Relaxed structures: Fm-3m Au(111) on Pbcn Mo2C(010)

10 cells of Au(111) on 3 of Mo2C(010), with [1-21] along [001]; the film is strained by +3.4% and −2.6% in the plane and −0.6% along its normal. The learned potential PET-MAD placed the film on the substrate, for up to three pairs of terminations. DFT then relaxed up to 6 Å on each side of the interface, with the rest of the substrate held and the rest of the film rigid, and the same atoms of each slab alone.

The interface (Au50C24Mo48), relaxed in r2SCAN+rVV10:
122
Lattice="0 5.2073 0 -14.1628 0 0 0 0 35.84" pbc="T T F"
C -11.804 3.9 6.784
C -7.083 3.9 6.784
C -2.362 3.9 6.784
Mo -10.554 0.239 7.117
Mo -5.833 0.239 7.117
Mo -1.112 0.239 7.117
Mo -13.056 2.352 7.119
Mo -8.335 2.352 7.119
Mo -3.614 2.352 7.119
C -11.803 1.297 8.315
C -7.082 1.297 8.315
C -2.361 1.297 8.315
Mo -10.54 3.008 8.331
Mo -5.819 3.008 8.331
Mo -1.098 3.008 8.331
Mo -13.065 4.793 8.33
Mo -8.344 4.793 8.33
Mo -3.623 4.793 8.33
Mo -10.654 0.425 9.907
Mo -5.933 0.425 9.907
Mo -1.212 0.425 9.907
Mo -12.952 2.175 9.906
Mo -8.231 2.175 9.906
Mo -3.511 2.175 9.906
C -9.442 3.903 9.915
C -4.721 3.903 9.915
C 0 3.903 9.915
C -9.442 1.301 11.375
C -4.721 1.301 11.375
C 0 1.301 11.375
Mo -10.65 3.016 11.372
Mo -5.929 3.016 11.372
Mo -1.208 3.016 11.372
Mo -12.957 4.793 11.375
Mo -8.236 4.793 11.375
Mo -3.515 4.793 11.375
Mo -10.594 0.417 12.923
Mo -5.879 0.421 12.912
Mo -1.15 0.422 12.92
Mo -13.011 2.185 12.921
Mo -8.296 2.183 12.924
Mo -3.568 2.185 12.911
C -11.803 3.905 12.924
C -7.09 3.904 12.919
C -2.354 3.906 12.918
C -11.803 1.302 14.396
C -7.096 1.309 14.402
C -2.352 1.299 14.396
Mo -10.56 3.038 14.366
Mo -5.856 3.032 14.355
Mo -1.129 3.039 14.373
Mo -13.046 4.774 14.365
Mo -8.319 4.774 14.377
Mo -3.591 4.78 14.352
Mo -10.696 0.404 15.941
Mo -5.969 0.382 15.912
Mo -12.916 2.2 15.935
Mo -3.478 2.229 15.909
Mo -1.27 0.395 15.967
Mo -8.174 2.209 15.98
C -9.432 3.913 16.002
C -4.726 3.908 15.983
C -0.011 3.9 15.999
Mo -5.969 2.845 17.24
Mo -10.698 2.902 17.244
Mo -3.47 4.979 17.219
Mo -1.274 2.83 17.257
Mo -12.927 4.913 17.258
Mo -8.176 4.979 17.269
C -4.725 1.306 17.399
C -14.12 1.305 17.451
C -9.496 1.302 17.459
Au -1.986 1.125 19.51
Au -10.427 1.188 19.512
Au -13.295 1.41 19.541
Au -7.549 1.531 19.504
Au -3.245 3.667 19.497
Au -11.851 3.877 19.533
Au -6.32 4.158 19.509
Au -4.758 1.283 19.576
Au -9.098 3.864 19.614
Au -0.469 3.966 19.615
Au -4.795 3.03 21.847
Au -3.376 0.348 21.905
Au -11.86 0.399 21.871
Au -9.011 0.42 21.905
Au -6.198 0.445 21.936
Au -0.531 0.4 21.948
Au -1.944 2.94 21.931
Au -13.271 3.001 21.944
Au -10.455 2.972 21.934
Au -7.612 3.038 21.952
Au -11.856 2.08 24.261
Au -9.023 2.08 24.261
Au -6.191 2.08 24.261
Au -3.358 2.08 24.261
Au -0.525 2.08 24.261
Au -13.272 4.684 24.261
Au -10.44 4.684 24.261
Au -7.607 4.684 24.261
Au -4.774 4.684 24.261
Au -1.942 4.684 24.261
Au -13.271 1.192 26.613
Au -10.439 1.192 26.613
Au -7.606 1.192 26.613
Au -4.774 1.192 26.613
Au -1.941 1.192 26.613
Au -11.855 3.796 26.613
Au -9.022 3.796 26.613
Au -6.19 3.796 26.613
Au -3.357 3.796 26.613
Au -0.525 3.796 26.613
Au -11.853 0.307 29.023
Au -9.021 0.307 29.023
Au -6.188 0.307 29.023
Au -3.356 0.307 29.023
Au -0.523 0.307 29.023
Au -13.27 2.91 29.023
Au -10.437 2.91 29.023
Au -7.605 2.91 29.023
Au -4.772 2.91 29.023
Au -1.94 2.91 29.023

The strained slab of Fm-3m Au(111) alone (Au50), relaxed in r2SCAN+rVV10:
50
Lattice="0 5.2073 0 -14.1628 0 0 0 0 23.04" pbc="T T F"
Au -13.291 1.318 6.843
Au -10.459 1.317 6.843
Au -7.626 1.316 6.843
Au -4.793 1.314 6.843
Au -1.961 1.319 6.843
Au -11.874 3.921 6.843
Au -9.041 3.921 6.843
Au -6.209 3.918 6.843
Au -3.377 3.92 6.843
Au -0.544 3.922 6.843
Au -11.877 0.406 9.2
Au -9.045 0.405 9.2
Au -6.212 0.404 9.2
Au -3.379 0.406 9.2
Au -0.547 0.406 9.2
Au -13.293 3.01 9.2
Au -10.46 3.009 9.2
Au -7.628 3.008 9.2
Au -4.795 3.009 9.2
Au -1.963 3.01 9.2
Au -11.878 2.109 11.522
Au -9.046 2.109 11.522
Au -6.213 2.109 11.522
Au -3.381 2.109 11.522
Au -0.548 2.109 11.522
Au -13.295 4.713 11.522
Au -10.462 4.713 11.522
Au -7.63 4.713 11.522
Au -4.797 4.713 11.522
Au -1.964 4.713 11.522
Au -13.294 1.221 13.875
Au -10.461 1.221 13.875
Au -7.629 1.221 13.875
Au -4.796 1.221 13.875
Au -1.964 1.221 13.875
Au -11.878 3.825 13.875
Au -9.045 3.825 13.875
Au -6.212 3.825 13.875
Au -3.38 3.825 13.875
Au -0.547 3.825 13.875
Au -11.876 0.336 16.285
Au -9.043 0.336 16.285
Au -6.211 0.336 16.285
Au -3.378 0.336 16.285
Au -0.546 0.336 16.285
Au -13.292 2.939 16.285
Au -10.46 2.939 16.285
Au -7.627 2.939 16.285
Au -4.795 2.939 16.285
Au -1.962 2.939 16.285

The interface (Au50C24Mo48), relaxed in r2SCAN+rVV10:
122
Lattice="0 5.2073 0 -14.1628 0 0 0 0 35.84" pbc="T T F"
C -11.803 1.304 6.771
C -7.083 1.304 6.771
C -2.362 1.304 6.771
Mo -10.823 3.021 6.992
Mo -6.102 3.021 6.992
Mo -1.382 3.021 6.992
Mo -12.772 4.79 6.993
Mo -8.051 4.79 6.993
Mo -3.33 4.79 6.993
C -14.161 3.905 8.3
C -9.44 3.905 8.3
C -4.719 3.905 8.3
Mo -10.652 0.409 8.364
Mo -5.931 0.409 8.364
Mo -1.21 0.409 8.364
Mo -12.954 2.192 8.365
Mo -8.233 2.192 8.365
Mo -3.513 2.192 8.365
C -9.443 1.301 9.846
C -4.722 1.301 9.846
C -0.001 1.301 9.846
Mo -10.64 3.012 9.819
Mo -5.919 3.012 9.819
Mo -1.198 3.012 9.819
Mo -12.967 4.797 9.821
Mo -8.246 4.797 9.821
Mo -3.526 4.797 9.821
Mo -10.597 0.409 11.364
Mo -5.876 0.409 11.364
Mo -1.155 0.409 11.364
Mo -13.008 2.193 11.365
Mo -8.287 2.193 11.365
Mo -3.566 2.193 11.365
C -11.802 3.904 11.357
C -7.081 3.904 11.357
C -2.36 3.904 11.357
C -11.817 1.297 12.847
C -7.073 1.302 12.84
Mo -10.61 3.002 12.841
Mo -5.881 3.02 12.846
Mo -8.277 4.801 12.838
C -2.357 1.305 12.86
Mo -1.174 3.016 12.858
Mo -13.001 4.78 12.861
Mo -3.547 4.802 12.851
C -9.44 3.899 14.326
C -4.705 3.908 14.341
Mo -10.662 0.396 14.384
Mo -5.919 0.419 14.391
Mo -1.231 0.412 14.436
Mo -12.963 2.183 14.408
Mo -8.219 2.192 14.383
Mo -3.5 2.191 14.436
C -0.026 3.898 14.363
Mo -10.615 2.973 15.797
Mo -5.934 3.016 15.782
Mo -12.948 4.785 15.804
Mo -8.265 4.805 15.807
Mo -3.538 4.796 15.838
C -9.44 1.287 15.931
Mo -1.171 3.049 15.922
C -14.147 1.292 15.975
C -4.739 1.304 15.979
Mo -10.717 0.305 17.292
Mo -1.35 0.45 17.316
Mo -6.133 0.458 17.303
Mo -12.761 2.121 17.324
Mo -8.142 2.253 17.274
Mo -3.417 2.179 17.35
C -11.803 3.857 17.351
C -7.045 3.917 17.362
C -2.449 3.941 17.483
Au -0.685 3.387 18.917
Au -9.355 3.846 19.427
Au -13.788 0.883 19.542
Au -6.534 3.756 19.506
Au -12.137 3.933 19.547
Au -3.694 3.993 19.507
Au -7.962 1.075 19.623
Au -5.085 1.341 19.583
Au -10.849 1.425 19.661
Au -2.351 1.253 19.757
Au -13.684 2.928 21.758
Au -12.266 0.346 21.942
Au -9.426 0.321 21.933
Au -6.576 0.303 21.941
Au -8.009 2.926 21.904
Au -5.161 2.969 21.914
Au -2.313 3.007 21.926
Au -0.918 0.291 21.979
Au -3.767 0.351 21.991
Au -10.844 2.984 21.983
Au -12.264 2.026 24.275
Au -9.431 2.026 24.275
Au -6.598 2.026 24.275
Au -3.766 2.026 24.275
Au -0.933 2.026 24.275
Au -13.68 4.63 24.275
Au -10.847 4.63 24.275
Au -8.015 4.63 24.275
Au -5.182 4.63 24.275
Au -2.349 4.63 24.275
Au -13.679 1.138 26.627
Au -10.846 1.138 26.627
Au -8.014 1.138 26.627
Au -5.181 1.138 26.627
Au -2.349 1.138 26.627
Au -12.263 3.741 26.627
Au -9.43 3.741 26.627
Au -6.598 3.741 26.627
Au -3.765 3.741 26.627
Au -0.932 3.741 26.627
Au -12.261 0.253 29.037
Au -9.429 0.253 29.037
Au -6.596 0.253 29.037
Au -3.764 0.253 29.037
Au -0.931 0.253 29.037
Au -13.677 2.856 29.037
Au -10.845 2.856 29.037
Au -8.012 2.856 29.037
Au -5.18 2.856 29.037
Au -2.347 2.856 29.037
